Relaxed structures from a DFT study of interstitial H near the interface of SiO2 on Si0.75Ge0.25(001) strained to Si

They can include metastable forms and reference structures, such as a clean host or a free molecule. Learned potentials proposed many of the starting structures, and made any amorphous part.

A periodic cell (Ge20H7O69Si113, charge +1), relaxed in HSE06:
209
Lattice="10.8886 0 0 0 10.8886 0 0.5327 0.1803 30.2467" pbc="T T T"
O 2.822 8.199 0.174
O 8.326 2.721 0.268
Si 4.406 4.129 0.624
Si 1.663 7.103 0.595
Si 3.94 9.323 0.632
Si 1.281 1.278 0.702
Si 9.146 9.113 0.739
Si 7.249 1.574 0.758
Si 9.444 3.786 0.843
Si 7.458 7.385 0.765
Si 2.821 5.424 1.845
Si 5.585 8.207 1.94
Si 2.821 0.04 1.966
Si 5.679 2.778 2.042
Si 8.323 5.533 1.969
Si 0.092 8.206 1.953
Si 8.293 10.857 2.086
Si 0.054 2.61 2.173
Si 4.21 1.415 3.309
Si 1.508 4.076 3.309
Si 4.206 6.783 3.251
Si 1.459 9.557 3.324
Si 6.995 4.16 3.384
Si 9.704 6.813 3.367
Si 6.856 9.557 3.394
Si 9.613 1.284 3.508
Si 2.85 8.173 4.621
Si 2.879 2.769 4.7
Ge 0.143 5.415 4.748
Ge 5.532 5.452 4.734
Si 8.3 8.196 4.69
Ge 5.505 0.03 4.764
Si 8.316 2.774 4.756
Ge 0.125 10.826 4.828
Ge 1.515 1.408 6.137
Ge 6.921 1.435 6.142
Si 4.192 4.086 6.148
Ge 1.541 6.836 6.119
Ge 6.952 6.849 6.126
Si 4.112 9.521 6.088
Si 9.661 4.069 6.167
Si 9.616 9.469 6.172
Si 5.475 8.183 7.449
Si 8.338 0.048 7.493
Si 11.016 2.739 7.546
Si 5.548 2.768 7.54
Si 8.294 5.429 7.512
Si 2.875 5.451 7.534
Si 11.018 8.165 7.521
Si 2.837 10.884 7.517
Si 6.701 9.76 8.666
Si 9.713 6.738 8.848
Si 4.163 1.409 8.853
Si 9.649 1.39 8.919
Si 1.528 4.064 8.885
Si 6.955 4.08 8.893
Si 4.201 6.838 8.909
Si 1.489 9.517 8.878
H 7.428 8.653 9.548
Ge 5.479 0.079 10.298
Si 2.882 2.748 10.27
Si 8.306 2.754 10.291
Ge 5.578 5.434 10.276
Ge 11.038 5.378 10.286
Si 2.848 8.201 10.271
Ge 11.018 10.873 10.278
Si 8.524 7.935 10.447
Ge 1.551 1.367 11.685
Ge 6.909 1.429 11.712
Si 4.226 4.068 11.692
Si 9.668 4.05 11.712
Ge 1.528 6.791 11.684
Si 4.166 9.549 11.683
Si 9.653 9.519 11.693
Ge 6.96 6.753 11.773
Si 10.961 8.097 13.035
Si 5.564 8.238 13.009
Si 8.218 10.821 13.003
Si 11.05 2.708 13.051
Si 2.925 5.426 13.073
Si 8.356 5.381 13.144
Si 2.873 10.893 13.14
Si 5.54 2.783 13.168
Si 9.617 1.283 14.252
Si 1.442 9.429 14.338
Si 1.563 4.05 14.405
Si 4.277 6.878 14.378
Si 6.884 9.519 14.442
Si 6.976 4.109 14.534
Si 9.651 6.796 14.51
Si 4.19 1.414 14.562
Si 10.9 10.747 15.593
Si 8.386 2.632 15.708
Si 2.823 8.148 15.713
Ge 11.104 5.406 15.81
Si 8.268 8.205 15.812
Si 3.024 2.966 15.943
Ge 5.782 5.742 15.853
Ge 5.585 10.915 15.91
O 1.062 0.889 16.305
Si 10.083 3.618 16.974
Si 4.212 4.592 17.08
Si 1.823 6.564 17.129
Si 3.967 9.608 17.101
Si 9.42 9.743 17.092
Si 7.31 1.152 17.16
O 2.319 2.618 17.434
Si 0.811 2.007 17.452
Ge 6.943 7.175 17.521
O 3.033 5.592 17.642
O 8.372 10.888 17.641
H 3.026 10.537 17.78
O 5.037 3.967 18.329
H 9.636 4.006 18.321
O 6.818 2.014 18.446
O 1.105 7.203 18.433
O 10.004 8.946 18.392
Si 5.342 8.573 18.632
O 11.196 1.23 18.771
Si 6.327 3.405 19.112
O 7.553 4.474 19.149
O 9.597 6.419 19.199
Si 10.64 7.67 19.173
Si 8.023 6.019 19.401
O 5.93 9.87 19.458
O 4.761 7.544 19.77
Si 10.923 1.261 20.364
O 5.838 3.118 20.602
O 11.052 8.164 20.649
O 9.337 1.205 20.732
O 0.676 2.632 20.886
O 4.648 0.805 21.015
O 7.755 6.322 20.979
Si 5.641 10.427 20.96
O 0.705 10.8 20.968
O 3.256 2.988 21.241
Si 4.571 7.686 21.381
Si 4.71 2.358 21.467
O 1.595 4.988 21.638
Si 10.937 9.462 21.608
O 7.045 10.909 21.562
O 3.05 7.281 21.727
Si 8.597 0.27 21.843
Si 1.782 3.369 21.794
O 4.937 9.216 21.78
O 9.357 9.732 21.847
O 5.54 6.699 22.2
Si 7.027 6.122 22.42
Si 2.332 6.095 22.558
O 6.981 4.566 22.877
O 5.21 2.541 22.994
O 0.781 9.184 23.006
O 8.734 0.966 23.283
O 1.514 2.837 23.289
O 3.472 5.271 23.354
O 7.728 6.972 23.603
O 1.34 6.721 23.658
Si 6.199 3.51 23.835
H 1.954 3.245 24.038
Si 0.667 8.088 24.183
O 10.026 7.772 24.501
Si 8.086 1.219 24.73
O 7.202 2.57 24.674
O 5.327 4.361 24.899
Si 3.916 5.13 24.889
Si 8.592 7.239 24.943
O 7.184 10.817 25.157
O 2.737 4.225 25.546
O 1.37 8.65 25.503
O 4.051 6.58 25.569
O 9.315 1.456 25.751
O 8.737 5.839 25.76
O 7.953 8.384 25.902
O 5.439 8.838 25.956
H 2.832 10.628 26.098
Si 6.879 9.57 26.152
O 0.755 2.702 26.39
Si 4.54 7.674 26.654
Si 2.147 9.46 26.661
Si 2.027 3.583 26.843
Si 10.152 2.251 26.868
O 9.36 3.628 27.221
Si 8.97 5.205 27.227
O 3.247 8.419 27.283
O 3.113 2.643 27.576
O 5.294 4.167 27.662
O 6.912 10.2 27.653
O 1.615 4.791 27.822
O 5.393 6.849 27.769
O 1.091 9.972 27.781
O 10.175 6.041 27.947
O 5.359 1.466 27.991
O 10.347 1.202 28.096
O 7.601 5.38 28.06
Si 4.561 2.843 28.252
Si 6.02 5.464 28.328
Si 6.15 0.252 28.721
Si 0.577 5.545 28.791
Si 11.019 10.783 28.789
O 9.915 9.764 29.414
O 1.388 6.741 29.517
H 7.71 7.32 29.581
O 5.111 10.217 29.556
O 7.218 0.954 29.705
O 4.401 3.148 29.839
O 10.922 4.484 29.874
O 5.766 5.383 29.937
H 2.362 2.403 29.977
O 0.949 0.358 30.103

A periodic cell (Ge20H7O69Si113, charge +1), relaxed in HSE06:
209
Lattice="10.8886 0 0 0 10.8886 0 0.5327 0.1803 30.2467" pbc="T T T"
O 2.837 8.185 0.174
O 8.34 2.708 0.269
Si 4.421 4.12 0.626
Si 1.678 7.09 0.596
Si 3.956 9.309 0.631
Si 1.296 1.265 0.702
Si 9.166 9.1 0.743
Si 7.263 1.56 0.759
Si 9.459 3.774 0.842
Si 7.478 7.371 0.767
Si 2.837 5.413 1.847
Si 5.602 8.194 1.938
Si 2.839 0.026 1.964
Si 5.693 2.763 2.042
Si 8.338 5.518 1.971
Si 0.113 8.193 1.96
Si 8.308 10.843 2.086
Si 0.07 2.6 2.171
Si 4.223 1.4 3.31
Si 1.522 4.064 3.309
Si 4.225 6.77 3.251
Si 1.492 9.539 3.329
Si 7.015 4.139 3.384
Si 9.718 6.799 3.369
Si 6.871 9.544 3.394
Si 9.631 1.269 3.505
Si 2.887 8.16 4.638
Si 2.893 2.755 4.701
Ge 0.157 5.402 4.748
Ge 5.546 5.43 4.726
Si 8.314 8.183 4.692
Si 8.332 2.75 4.76
Ge 0.152 10.814 4.816
Ge 5.52 10.905 4.765
Ge 1.531 1.392 6.137
Ge 6.938 1.407 6.147
Si 4.204 4.073 6.147
Ge 1.556 6.823 6.116
Ge 6.968 6.819 6.12
Si 4.161 9.501 6.113
Si 9.677 4.048 6.164
Si 9.646 9.461 6.159
Si 0.136 2.72 7.548
Si 5.578 2.765 7.532
Si 2.881 5.436 7.533
Si 8.322 5.415 7.507
Si 0.135 8.14 7.515
Si 5.514 8.149 7.482
Si 2.841 10.849 7.513
Si 8.353 10.912 7.487
Si 7.113 9.343 8.692
Si 4.152 1.417 8.809
Si 9.653 1.371 8.919
Si 1.524 4.061 8.884
Si 6.96 4.089 8.893
Si 9.703 6.744 8.859
Si 4.203 6.816 8.916
Si 1.476 9.507 8.879
H 6.426 10.169 9.837
Si 8.367 8.089 10.216
Si 2.877 2.745 10.271
Si 8.307 2.757 10.28
Ge 5.577 5.431 10.287
Ge 11.028 5.381 10.276
Si 2.836 8.191 10.264
Ge 11.004 10.857 10.29
Ge 5.273 0.278 10.529
Si 9.595 9.478 11.633
Ge 1.528 1.372 11.681
Si 4.216 4.074 11.695
Si 9.654 4.066 11.708
Ge 1.508 6.794 11.684
Ge 6.972 6.829 11.689
Ge 6.926 1.501 11.786
Si 4.088 9.527 11.751
Si 11.032 2.72 13.048
Si 10.923 8.112 13.009
Si 5.563 8.236 13.005
Si 8.217 10.809 12.99
Si 2.909 5.434 13.071
Si 8.329 5.436 13.098
Si 5.517 2.832 13.212
Si 2.817 10.914 13.178
Si 9.602 1.287 14.244
Si 1.392 9.428 14.342
Si 1.548 4.058 14.404
Si 4.266 6.885 14.373
Si 6.869 9.532 14.439
Si 6.973 4.166 14.531
Si 9.634 6.809 14.497
Si 4.172 1.427 14.577
Si 10.876 10.76 15.602
Si 8.368 2.652 15.688
Si 2.804 8.158 15.699
Ge 11.082 5.416 15.801
Si 8.256 8.22 15.806
Ge 5.766 5.766 15.865
Ge 5.567 10.921 15.91
Si 3.008 2.982 15.951
O 1.049 0.899 16.304
Si 10.065 3.625 16.964
Si 7.288 1.174 17.147
Si 4.195 4.61 17.087
Si 1.803 6.578 17.116
Si 3.947 9.612 17.099
Si 9.396 9.762 17.097
O 2.3 2.632 17.439
Si 0.794 2.017 17.45
Ge 6.934 7.197 17.523
O 3.01 5.609 17.64
O 8.348 10.911 17.637
H 3.007 10.543 17.776
O 5.012 3.991 18.343
H 9.609 4.012 18.308
O 6.794 2.038 18.431
O 1.084 7.231 18.414
O 9.972 8.964 18.4
Si 5.329 8.584 18.632
O 11.18 1.239 18.77
Si 6.309 3.422 19.111
O 7.536 4.49 19.145
O 9.587 6.428 19.192
Si 10.622 7.686 19.166
Si 8.012 6.032 19.399
O 5.911 9.883 19.457
O 4.758 7.55 19.772
Si 10.915 1.268 20.363
O 5.831 3.122 20.603
O 11.045 8.171 20.642
O 9.33 1.21 20.733
O 0.671 2.637 20.885
O 4.64 0.809 21.025
O 7.754 6.329 20.979
Si 5.633 10.432 20.964
O 0.699 10.806 20.965
O 3.251 2.992 21.246
Si 4.571 7.688 21.383
Si 4.705 2.363 21.472
O 1.591 4.991 21.643
Si 10.933 9.467 21.604
O 7.04 10.912 21.561
O 3.05 7.281 21.728
Si 8.592 0.273 21.843
Si 1.776 3.372 21.796
O 4.934 9.219 21.784
O 9.353 9.735 21.846
O 5.541 6.703 22.203
Si 7.028 6.124 22.421
Si 2.333 6.096 22.561
O 6.983 4.568 22.876
O 5.209 2.546 22.997
O 0.781 9.185 22.999
O 8.732 0.967 23.283
O 1.506 2.836 23.29
O 3.473 5.27 23.355
O 7.732 6.971 23.605
O 1.344 6.724 23.661
Si 6.202 3.512 23.836
H 1.949 3.24 24.04
Si 0.671 8.094 24.18
O 10.031 7.777 24.501
Si 8.087 1.218 24.732
O 7.204 2.57 24.676
O 5.333 4.365 24.901
Si 3.918 5.128 24.889
Si 8.6 7.237 24.943
O 7.186 10.815 25.158
O 2.743 4.216 25.544
O 1.378 8.659 25.497
O 4.05 6.577 25.572
O 9.317 1.454 25.752
O 8.751 5.838 25.759
O 7.959 8.381 25.902
O 5.444 8.832 25.958
H 2.846 10.629 26.102
Si 6.884 9.566 26.152
O 0.763 2.692 26.394
Si 4.544 7.67 26.657
Si 2.156 9.461 26.659
Si 2.035 3.575 26.843
Si 10.158 2.246 26.869
O 9.369 3.624 27.221
Si 8.981 5.202 27.226
O 3.251 8.416 27.283
O 3.123 2.637 27.577
O 5.305 4.159 27.662
O 6.923 10.194 27.653
O 1.625 4.785 27.819
O 5.396 6.842 27.771
O 1.099 9.971 27.778
O 10.185 6.036 27.949
O 5.369 1.458 27.993
O 10.349 1.195 28.098
O 7.609 5.379 28.056
Si 4.572 2.836 28.253
Si 6.029 5.458 28.328
Si 6.161 0.244 28.722
Si 0.588 5.537 28.791
Si 11.027 10.778 28.79
O 9.929 9.752 29.417
O 1.4 6.73 29.52
H 7.73 7.308 29.582
O 5.124 10.205 29.554
O 7.23 0.944 29.705
O 4.413 3.141 29.84
O 10.933 4.472 29.871
O 5.78 5.375 29.937
H 2.381 2.389 29.978
O 0.958 0.353 30.102

A periodic cell (Ge20H7O69Si113, net moment 1 μB), relaxed in HSE06:
209
Lattice="10.8886 0 0 0 10.8886 0 0.5327 0.1803 30.2467" pbc="T T T"
O 2.811 8.202 0.172
O 8.316 2.724 0.267
Si 4.396 4.13 0.633
Si 1.654 7.106 0.604
Si 3.929 9.326 0.641
Si 1.276 1.282 0.705
Si 9.134 9.118 0.74
Si 7.239 1.578 0.767
Si 9.434 3.79 0.847
Si 7.445 7.396 0.761
Si 2.813 5.426 1.852
Si 5.575 8.213 1.947
Si 2.81 0.044 1.972
Si 5.669 2.782 2.049
Si 8.312 5.545 1.962
Si 0.076 8.21 1.954
Si 8.283 10.86 2.092
Si 0.046 2.613 2.174
Si 4.2 1.415 3.316
Si 1.499 4.077 3.316
Si 4.195 6.789 3.257
Si 1.437 9.562 3.324
Si 6.985 4.181 3.376
Si 9.691 6.817 3.374
Si 6.846 9.561 3.404
Si 9.603 1.291 3.513
Si 2.833 8.182 4.615
Si 2.87 2.769 4.709
Si 8.305 2.797 4.742
Ge 5.526 5.462 4.742
Si 8.289 8.198 4.703
Ge 5.495 0.035 4.775
Ge 0.134 5.419 4.754
Ge 0.107 10.827 4.838
Ge 1.508 1.402 6.146
Ge 6.919 1.46 6.125
Ge 1.531 6.845 6.123
Ge 6.942 6.853 6.146
Si 4.104 9.51 6.087
Si 4.185 4.091 6.152
Si 9.654 4.069 6.172
Si 9.595 9.478 6.191
Si 8.29 0.068 7.479
Si 5.542 2.769 7.54
Si 8.299 5.434 7.521
Si 2.866 5.455 7.537
Si 5.463 8.199 7.453
Si 11.001 8.163 7.531
Si 2.84 10.878 7.52
Si 11.007 2.733 7.552
Si 6.646 9.8 8.631
Si 4.16 1.407 8.855
Si 9.633 1.374 8.912
Si 1.53 4.056 8.888
Si 6.952 4.08 8.893
Si 9.722 6.723 8.871
Si 4.202 6.838 8.906
Si 1.483 9.514 8.88
H 7.58 8.801 9.538
Ge 5.465 0.081 10.285
Si 2.882 2.749 10.262
Si 8.303 2.746 10.288
Ge 5.581 5.439 10.277
Ge 11.042 5.363 10.28
Si 2.848 8.197 10.27
Ge 11.002 10.86 10.282
Si 8.558 7.909 10.459
Ge 1.549 1.36 11.673
Ge 6.908 1.409 11.704
Si 9.665 4.047 11.707
Si 4.234 4.062 11.686
Ge 1.529 6.781 11.68
Si 4.17 9.55 11.678
Si 9.676 9.479 11.707
Ge 6.978 6.752 11.763
Si 11.051 2.7 13.041
Si 10.983 8.094 13.048
Si 5.57 8.23 12.993
Si 8.234 10.804 12.986
Si 2.934 5.42 13.066
Si 8.349 5.377 13.136
Si 2.872 10.886 13.134
Si 5.548 2.775 13.159
Si 9.625 1.268 14.244
Si 1.463 9.415 14.349
Si 1.568 4.043 14.395
Si 4.287 6.874 14.371
Si 6.891 9.511 14.427
Si 6.987 4.094 14.53
Si 9.657 6.786 14.5
Si 4.194 1.407 14.551
Si 10.909 10.734 15.587
Si 8.395 2.617 15.702
Si 2.844 8.141 15.722
Ge 11.111 5.401 15.802
Ge 5.786 5.728 15.843
Si 8.273 8.195 15.801
Si 3.028 2.957 15.934
Ge 5.596 10.909 15.897
O 1.064 0.871 16.319
Si 10.088 3.613 16.964
Si 4.216 4.582 17.071
Si 1.832 6.554 17.124
Si 3.987 9.606 17.103
Si 9.423 9.732 17.081
Si 7.321 1.141 17.152
Si 0.814 2.005 17.445
O 2.324 2.611 17.431
Ge 6.947 7.165 17.51
O 3.038 5.579 17.647
O 8.377 10.874 17.645
H 3.047 10.529 17.793
O 5.04 3.955 18.325
H 9.643 3.996 18.314
O 6.827 2.002 18.446
O 1.111 7.187 18.436
O 10.009 8.936 18.388
Si 5.358 8.566 18.628
O 11.201 1.241 18.778
Si 6.333 3.394 19.101
O 7.557 4.465 19.153
O 9.6 6.409 19.206
Si 10.644 7.66 19.163
Si 8.022 6.014 19.39
O 5.953 9.855 19.472
O 4.767 7.543 19.773
Si 10.92 1.26 20.363
O 5.842 3.109 20.596
O 11.052 8.156 20.644
O 9.334 1.203 20.736
O 0.67 2.624 20.909
O 4.647 0.797 21.011
O 7.752 6.317 20.974
Si 5.644 10.42 20.962
O 0.699 10.796 20.967
O 3.257 2.982 21.232
Si 4.573 7.685 21.378
Si 4.712 2.352 21.456
O 1.597 4.982 21.644
Si 10.931 9.455 21.597
O 7.039 10.913 21.58
O 3.051 7.279 21.727
Si 8.596 0.265 21.844
Si 1.788 3.363 21.798
O 4.935 9.215 21.786
O 9.351 9.724 21.839
O 5.539 6.7 22.206
Si 7.027 6.121 22.414
Si 2.333 6.094 22.557
O 6.978 4.566 22.877
O 5.206 2.539 22.986
O 0.772 9.18 23.001
O 8.744 0.954 23.288
O 1.54 2.832 23.298
O 3.473 5.272 23.355
O 7.73 6.969 23.6
O 1.339 6.72 23.655
Si 6.194 3.506 23.827
H 1.961 3.263 24.046
Si 0.664 8.088 24.179
O 10.025 7.769 24.507
Si 8.086 1.215 24.729
O 7.201 2.565 24.663
O 5.323 4.352 24.897
Si 3.915 5.129 24.89
Si 8.588 7.238 24.943
O 7.181 10.817 25.159
O 2.73 4.231 25.544
O 1.372 8.653 25.495
O 4.055 6.579 25.568
O 9.312 1.46 25.751
O 8.73 5.84 25.76
O 7.948 8.385 25.899
O 5.435 8.838 25.959
H 2.832 10.626 26.102
Si 6.875 9.572 26.158
O 0.75 2.708 26.388
Si 4.538 7.673 26.658
Si 2.142 9.459 26.662
Si 2.023 3.588 26.845
Si 10.149 2.254 26.87
O 9.353 3.629 27.217
Si 8.967 5.207 27.23
O 3.24 8.414 27.28
O 3.112 2.647 27.568
O 5.293 4.167 27.659
O 6.905 10.203 27.656
O 1.611 4.795 27.821
O 5.391 6.848 27.77
O 1.08 9.971 27.772
O 10.175 6.043 27.941
O 5.352 1.466 27.99
O 10.345 1.204 28.093
O 7.597 5.381 28.06
Si 4.558 2.845 28.255
Si 6.016 5.463 28.335
Si 6.142 0.254 28.73
Si 0.572 5.546 28.797
Si 11.015 10.784 28.792
O 9.907 9.769 29.41
O 1.383 6.741 29.519
H 7.691 7.339 29.576
O 5.101 10.217 29.556
O 7.21 0.961 29.705
O 4.392 3.154 29.836
O 10.908 4.479 29.865
O 5.76 5.381 29.938
H 2.354 2.403 29.974
O 0.953 0.361 30.093

A periodic cell (Ge20H7O69Si113, net moment 1 μB), relaxed in HSE06:
209
Lattice="10.8886 0 0 0 10.8886 0 0.5327 0.1803 30.2467" pbc="T T T"
O 2.813 8.204 0.171
O 8.317 2.726 0.266
Si 4.398 4.132 0.632
Si 1.655 7.108 0.602
Si 3.931 9.328 0.64
Si 1.277 1.284 0.705
Si 9.135 9.119 0.738
Si 7.24 1.579 0.765
Si 9.435 3.792 0.846
Si 7.446 7.397 0.761
Si 2.814 5.428 1.85
Si 5.576 8.215 1.947
Si 2.812 0.046 1.971
Si 5.67 2.784 2.048
Si 8.314 5.547 1.962
Si 0.077 8.211 1.952
Si 8.283 10.861 2.09
Si 0.046 2.614 2.174
Si 4.201 1.418 3.316
Si 1.499 4.079 3.315
Si 4.196 6.79 3.256
Si 1.438 9.564 3.322
Si 6.987 4.182 3.375
Si 9.693 6.819 3.374
Si 6.846 9.564 3.404
Si 9.603 1.29 3.51
Si 2.832 8.183 4.613
Si 2.87 2.771 4.708
Si 8.306 2.795 4.738
Ge 5.527 5.464 4.74
Si 8.289 8.2 4.702
Ge 5.495 0.039 4.776
Ge 0.136 5.421 4.755
Ge 0.108 10.828 4.836
Ge 1.506 1.405 6.143
Ge 6.918 1.467 6.127
Ge 1.533 6.847 6.126
Ge 6.94 6.858 6.144
Si 4.099 9.514 6.083
Si 4.185 4.094 6.152
Si 9.653 4.067 6.167
Si 9.594 9.482 6.189
Si 5.459 8.206 7.449
Si 8.289 0.072 7.476
Si 5.54 2.776 7.545
Si 8.294 5.429 7.512
Si 2.872 5.457 7.541
Si 10.999 8.166 7.529
Si 2.835 10.88 7.519
Si 11.007 2.736 7.551
Si 6.663 9.786 8.641
Si 4.158 1.409 8.855
Si 9.632 1.377 8.909
Si 1.537 4.052 8.888
Si 6.951 4.088 8.901
Si 9.735 6.7 8.851
Si 4.209 6.842 8.911
Si 1.482 9.514 8.881
H 7.535 8.802 9.518
Ge 5.466 0.081 10.277
Si 2.886 2.747 10.265
Si 8.303 2.747 10.288
Ge 11.048 5.357 10.278
Ge 5.595 5.457 10.298
Si 2.849 8.197 10.27
Ge 11.002 10.864 10.279
Ge 8.563 7.851 10.517
Ge 1.547 1.362 11.675
Ge 6.903 1.411 11.701
Si 4.235 4.066 11.686
Si 9.656 4.055 11.705
Ge 1.525 6.783 11.68
Si 4.176 9.546 11.674
Si 9.689 9.503 11.731
Si 6.945 6.724 11.791
Si 11.043 2.705 13.039
Si 5.58 8.21 12.979
Si 8.229 10.814 12.993
Si 2.93 5.42 13.066
Si 8.323 5.39 13.124
Si 10.985 8.098 13.054
Si 2.874 10.883 13.131
Si 5.545 2.775 13.161
Si 9.622 1.274 14.25
Si 1.564 4.042 14.394
Si 4.287 6.873 14.369
Si 1.467 9.415 14.354
Si 6.89 9.504 14.422
Si 4.192 1.405 14.549
Si 6.985 4.093 14.534
Si 9.647 6.787 14.493
Si 10.908 10.735 15.586
Si 8.394 2.621 15.709
Si 2.849 8.141 15.724
Ge 11.104 5.403 15.796
Ge 5.782 5.727 15.844
Si 8.272 8.195 15.801
Si 3.026 2.955 15.932
Ge 5.595 10.904 15.892
O 1.062 0.874 16.319
Si 10.088 3.617 16.968
Si 4.211 4.581 17.071
Si 1.828 6.554 17.119
Si 3.989 9.605 17.106
Si 9.421 9.733 17.08
Si 7.317 1.14 17.151
Si 0.813 2.007 17.446
O 2.323 2.611 17.43
Ge 6.945 7.164 17.509
O 3.029 5.574 17.644
O 8.375 10.874 17.646
H 3.048 10.53 17.792
O 5.034 3.955 18.326
H 9.648 4.003 18.319
O 6.817 1.999 18.444
O 1.107 7.187 18.432
O 10.006 8.937 18.388
Si 5.359 8.566 18.63
O 11.201 1.24 18.778
Si 6.327 3.393 19.1
O 7.553 4.462 19.152
O 9.597 6.409 19.204
Si 10.641 7.66 19.161
Si 8.019 6.012 19.388
O 5.955 9.854 19.476
O 4.768 7.542 19.774
Si 10.92 1.259 20.363
O 5.837 3.108 20.596
O 11.052 8.156 20.642
O 9.334 1.2 20.734
O 0.666 2.626 20.907
O 4.648 0.794 21.017
O 7.751 6.316 20.971
Si 5.645 10.418 20.966
O 0.7 10.796 20.968
O 3.253 2.976 21.244
Si 4.574 7.683 21.38
Si 4.71 2.35 21.46
O 1.597 4.982 21.641
Si 10.933 9.454 21.596
O 7.04 10.911 21.585
O 3.052 7.278 21.729
Si 8.598 0.263 21.844
Si 1.782 3.364 21.799
O 4.936 9.212 21.79
O 9.352 9.723 21.841
O 5.539 6.697 22.207
Si 7.029 6.119 22.412
Si 2.334 6.091 22.558
O 6.982 4.564 22.874
O 5.208 2.539 22.989
O 0.775 9.177 22.998
O 8.747 0.954 23.287
O 1.521 2.84 23.299
O 3.473 5.268 23.355
O 7.732 6.968 23.597
O 1.339 6.717 23.656
Si 6.199 3.507 23.828
H 1.978 3.243 24.042
Si 0.665 8.086 24.178
O 10.027 7.769 24.505
Si 8.09 1.216 24.729
O 7.205 2.566 24.663
O 5.329 4.356 24.896
Si 3.92 5.13 24.889
Si 8.59 7.238 24.941
O 7.185 10.818 25.159
O 2.74 4.229 25.549
O 1.373 8.653 25.494
O 4.057 6.581 25.564
O 9.316 1.46 25.75
O 8.732 5.839 25.758
O 7.949 8.385 25.897
O 5.437 8.84 25.957
H 2.833 10.627 26.099
Si 6.877 9.573 26.156
O 0.754 2.709 26.388
Si 4.54 7.674 26.655
Si 2.144 9.46 26.659
Si 2.026 3.588 26.846
Si 10.152 2.255 26.869
O 9.356 3.63 27.215
Si 8.969 5.207 27.228
O 3.242 8.415 27.277
O 3.113 2.645 27.573
O 5.293 4.167 27.658
O 6.908 10.203 27.655
O 1.613 4.796 27.821
O 5.392 6.848 27.767
O 1.082 9.972 27.771
O 10.176 6.044 27.939
O 5.354 1.466 27.988
O 10.348 1.205 28.092
O 7.598 5.382 28.058
Si 4.56 2.845 28.255
Si 6.018 5.463 28.332
Si 6.144 0.254 28.729
Si 0.574 5.547 28.796
Si 11.017 10.785 28.791
O 9.909 9.77 29.409
O 1.384 6.743 29.517
H 7.691 7.339 29.576
O 5.103 10.218 29.555
O 7.212 0.962 29.704
O 4.396 3.154 29.836
O 10.909 4.481 29.865
O 5.761 5.383 29.936
H 2.355 2.408 29.977
O 0.956 0.362 30.092
